Relaxed surfaces of WMo3 (Fm-3m)

Miller indices refer to the conventional cell with roughly a = 6.2 Å. A slab's termination, or an adsorbate's site, needn't be the most stable one. Unless it was free, the lattice is the bulk crystal's, which may come from another functional.

A (110) slab (21 Mo and 7 W atoms), relaxed in LDA:
28
Lattice="4.409 0 0 0 6.2353 0 0 0 27.967" pbc="T T F"
Mo 2.205 1.548 7.448
Mo 2.205 4.687 7.448
W 0 0 7.472
Mo 0 3.118 7.462
Mo 2.205 0 9.566
Mo 0 1.556 9.572
W 2.205 3.118 9.562
Mo 0 4.68 9.572
W 0 0 11.782
Mo 2.205 1.56 11.779
Mo 0 3.118 11.776
Mo 2.205 4.675 11.779
Mo 2.205 0 13.984
Mo 0 1.558 13.984
W 2.205 3.118 13.984
Mo 0 4.677 13.984
W 0 0 16.186
Mo 2.205 1.56 16.188
Mo 0 3.118 16.191
Mo 2.205 4.675 16.188
Mo 2.205 0 18.401
Mo 0 1.556 18.395
W 2.205 3.118 18.405
Mo 0 4.68 18.395
W 0 0 20.495
Mo 2.205 1.548 20.519
Mo 0 3.118 20.505
Mo 2.205 4.687 20.519

A (111) slab (12 Mo and 4 W atoms), relaxed in LDA with the first 6 atoms held:
16
Lattice="4.409 0 0 -2.2045 3.8183 0 0 0 28.2398" pbc="T T F"
Mo 0 0 11.87
W 0 2.546 12.77
Mo 2.205 1.273 13.67
Mo 0 0 14.57
Mo 0 2.546 15.47
W 2.205 1.273 16.37
Mo 0 2.546 7.642
Mo 2.205 1.273 8.335
W 0 0 9.043
Mo 0 2.546 10.071
Mo 2.205 1.273 10.939
Mo 0 0 17.298
Mo 0 2.546 18.172
Mo 2.205 1.273 19.185
W 0 0 19.892
Mo 0 2.546 20.602

A (331) slab (48 Mo and 16 W atoms), relaxed in LDA:
64
Lattice="4.409 0 0 0 19.2184 0 0 0 26.1838" pbc="T T F"
Mo 0 2.914 7.598
Mo 2.205 1.492 7.878
Mo 0 11.032 7.932
W 2.205 9.617 8.243
W 0 19.179 8.232
Mo 2.205 17.726 8.53
Mo 0 8.06 8.553
Mo 2.205 6.589 8.854
Mo 0 16.166 8.922
Mo 0 5.029 9.148
Mo 2.205 14.68 9.226
W 2.205 3.586 9.444
W 0 13.135 9.531
Mo 2.205 11.674 9.836
Mo 0 2.015 9.877
Mo 2.205 0.514 10.248
Mo 0 10.12 10.211
Mo 2.205 8.618 10.585
Mo 0 18.197 10.612
W 0 7.082 10.929
W 2.205 16.695 10.952
Mo 2.205 5.578 11.267
Mo 0 15.17 11.301
Mo 0 4.065 11.621
Mo 2.205 13.683 11.636
Mo 2.205 2.557 12.004
Mo 0 12.158 12.005
W 0 1.026 12.411
W 2.205 10.645 12.361
Mo 0 9.106 12.738
Mo 2.205 18.727 12.753
Mo 2.205 7.597 13.092
Mo 0 17.185 13.092
Mo 0 6.055 13.43
Mo 2.205 15.676 13.446
W 2.205 4.537 13.773
W 0 14.137 13.823
Mo 0 3.006 14.18
Mo 2.205 12.624 14.179
Mo 0 11.099 14.547
Mo 2.205 1.499 14.563
Mo 2.205 9.612 14.883
Mo 0 19.204 14.917
W 0 8.087 15.232
W 2.205 17.7 15.255
Mo 2.205 6.584 15.572
Mo 0 16.164 15.598
Mo 0 5.049 15.936
Mo 2.205 14.662 15.973
Mo 2.205 3.548 16.307
Mo 0 13.108 16.347
W 0 1.978 16.74
W 2.205 11.647 16.652
Mo 2.205 0.534 17.036
Mo 0 10.102 16.958
Mo 2.205 8.616 17.262
Mo 0 18.193 17.33
Mo 2.205 16.722 17.631
Mo 0 7.055 17.654
W 0 15.165 17.94
W 2.205 5.602 17.951
Mo 0 4.072 18.306
Mo 2.205 13.749 18.252
Mo 2.205 2.649 18.586

A (211) slab (27 Mo and 9 W atoms), relaxed in LDA:
36
Lattice="4.409 0 0 0 10.7998 0 0 0 24.9222" pbc="T T F"
Mo 2.205 2.697 7.525
Mo 2.205 8.157 7.537
W 2.205 0.045 7.555
Mo 2.205 5.438 7.565
Mo 0 1.826 8.617
Mo 0 4.524 8.632
W 0 7.228 8.634
Mo 0 9.93 8.632
Mo 2.205 0.868 9.915
W 2.205 3.562 9.9
Mo 2.205 6.271 9.906
Mo 2.205 8.96 9.903
Mo 0 2.678 11.177
Mo 0 5.376 11.171
Mo 0 8.078 11.175
W 0 10.773 11.179
Mo 2.205 1.8 12.461
Mo 2.205 4.499 12.455
W 2.205 7.2 12.461
Mo 2.205 9.901 12.467
Mo 0 0.922 13.745
W 0 3.626 13.744
Mo 0 6.322 13.747
Mo 0 9.024 13.751
W 2.205 0.038 15.022
Mo 2.205 2.732 15.007
Mo 2.205 5.439 15.02
Mo 2.205 8.129 15.016
Mo 0 1.774 16.305
Mo 0 4.47 16.29
W 0 7.172 16.288
Mo 0 9.876 16.291
Mo 2.205 0.903 17.398
W 2.205 3.555 17.367
Mo 2.205 6.243 17.385
Mo 2.205 8.961 17.358

A (311) slab (42 Mo and 14 W atoms), relaxed in LDA:
56
Lattice="4.409 0 0 0 14.623 0 0 0 27.9001" pbc="T T F"
Mo 0 1.35 7.621
Mo 2.205 5.862 8.018
Mo 0 13.37 8
W 2.205 3.391 8.428
W 0 10.739 8.473
Mo 2.205 0.708 8.773
Mo 0 8.106 8.9
Mo 0 5.329 9.209
Mo 2.205 12.692 9.202
Mo 0 2.675 9.707
Mo 2.205 10.003 9.685
W 2.205 7.301 10.125
W 0 14.59 10.209
Mo 2.205 4.63 10.695
Mo 0 11.931 10.656
Mo 2.205 1.979 11.147
Mo 0 9.265 11.118
Mo 0 6.64 11.594
Mo 2.205 13.944 11.601
W 0 4 12.073
W 2.205 11.283 12.061
Mo 2.205 8.638 12.54
Mo 0 1.337 12.556
Mo 2.205 5.993 13.009
Mo 0 13.292 13.038
Mo 2.205 3.325 13.504
Mo 0 10.631 13.488
W 2.205 0.665 13.95
W 0 7.976 13.95
Mo 0 5.321 14.412
Mo 2.205 12.627 14.396
Mo 0 2.66 14.862
Mo 2.205 9.959 14.891
Mo 0 14.615 15.344
Mo 2.205 7.314 15.361
W 2.205 4.669 15.839
W 0 11.952 15.827
Mo 2.205 2.009 16.299
Mo 0 9.312 16.306
Mo 0 6.687 16.782
Mo 2.205 13.973 16.753
Mo 0 4.021 17.244
Mo 2.205 11.322 17.205
W 0 1.363 17.691
W 2.205 8.651 17.775
Mo 2.205 5.95 18.215
Mo 0 13.278 18.193
Mo 2.205 3.261 18.698
Mo 0 10.623 18.691
Mo 0 7.847 19
Mo 2.205 0.622 19.127
W 0 5.214 19.427
W 2.205 12.562 19.472
Mo 0 2.582 19.9
Mo 2.205 10.091 19.882
Mo 0 14.602 20.279

A (221) slab (30 Mo and 10 W atoms), relaxed in LDA:
40
Lattice="4.409 0 0 0 13.227 0 0 0 25.1321" pbc="T T F"
Mo 2.205 1.352 7.602
Mo 2.205 6.501 8.126
W 0 13.212 8.078
Mo 0 5.118 8.526
Mo 2.205 11.707 8.55
W 2.205 3.603 8.966
Mo 0 10.291 9.01
Mo 0 2.225 9.407
Mo 2.205 8.794 9.452
W 0 7.395 9.876
Mo 2.205 0.712 9.973
Mo 2.205 5.868 10.463
Mo 0 12.515 10.511
Mo 0 4.438 10.972
W 2.205 11.02 11.025
Mo 2.205 2.938 11.511
Mo 0 9.566 11.505
W 0 1.489 12.036
Mo 2.205 8.077 11.991
Mo 0 6.621 12.519
Mo 2.205 13.219 12.613
W 2.205 5.125 13.096
Mo 0 11.763 13.141
Mo 0 3.676 13.621
Mo 2.205 10.274 13.627
W 0 8.821 14.107
Mo 2.205 2.175 14.16
Mo 2.205 7.325 14.621
Mo 0 0.746 14.669
Mo 0 5.902 15.159
W 2.205 12.446 15.256
Mo 2.205 4.388 15.726
Mo 0 11.047 15.68
Mo 2.205 9.549 16.123
W 0 3.011 16.166
Mo 2.205 1.496 16.606
Mo 0 8.133 16.583
Mo 0 0.113 17.006
W 2.205 6.628 17.054
Mo 0 5.262 17.53

A (210) slab (48 Mo and 16 W atoms), relaxed in LDA:
64
Lattice="6.2353 0 0 0 13.9425 0 0 0 25.894" pbc="T T F"
W 0 13.805 7.615
Mo 3.118 13.809 7.6
Mo 1.553 11.871 8.147
Mo 4.682 11.871 8.147
Mo 1.561 4.767 8.223
Mo 4.675 4.767 8.223
W 3.118 2.843 8.785
Mo 0 2.859 8.75
W 0 9.786 8.889
Mo 3.118 9.792 8.885
Mo 1.555 0.706 9.451
Mo 4.681 0.706 9.451
Mo 1.554 7.694 9.455
Mo 4.681 7.694 9.455
W 0 5.595 10.12
Mo 3.118 5.604 10.108
Mo 0 12.531 10.206
W 3.118 12.532 10.199
Mo 1.562 3.474 10.85
Mo 4.673 3.474 10.85
Mo 1.556 10.437 10.88
Mo 4.679 10.437 10.88
W 0 1.384 11.543
Mo 3.118 1.38 11.539
W 3.118 8.336 11.545
Mo 0 8.335 11.555
Mo 1.557 6.272 12.236
Mo 4.678 6.272 12.236
Mo 1.56 13.236 12.274
Mo 4.675 13.236 12.274
Mo 0 4.194 12.928
W 3.118 4.194 12.928
W 0 11.143 12.966
Mo 3.118 11.143 12.966
Mo 1.558 2.1 13.62
Mo 4.678 2.1 13.62
Mo 1.56 9.065 13.658
Mo 4.675 9.065 13.658
W 0 7.001 14.349
Mo 3.118 7.001 14.339
Mo 0 0.015 14.355
W 3.118 0.01 14.351
Mo 1.562 4.9 15.014
Mo 4.673 4.9 15.014
Mo 1.555 11.862 15.044
Mo 4.68 11.862 15.044
W 0 2.805 15.695
Mo 3.118 2.806 15.688
Mo 0 9.733 15.786
W 3.118 9.742 15.774
Mo 1.563 0.688 16.443
Mo 4.672 0.688 16.443
Mo 1.564 7.642 16.439
Mo 4.672 7.642 16.439
Mo 0 5.545 17.009
W 3.118 5.551 17.005
W 0 12.494 17.109
Mo 3.118 12.478 17.144
Mo 1.565 3.466 17.747
Mo 4.671 3.466 17.747
Mo 1.557 10.57 17.671
Mo 4.678 10.57 17.671
Mo 0 1.527 18.294
W 3.118 1.532 18.279
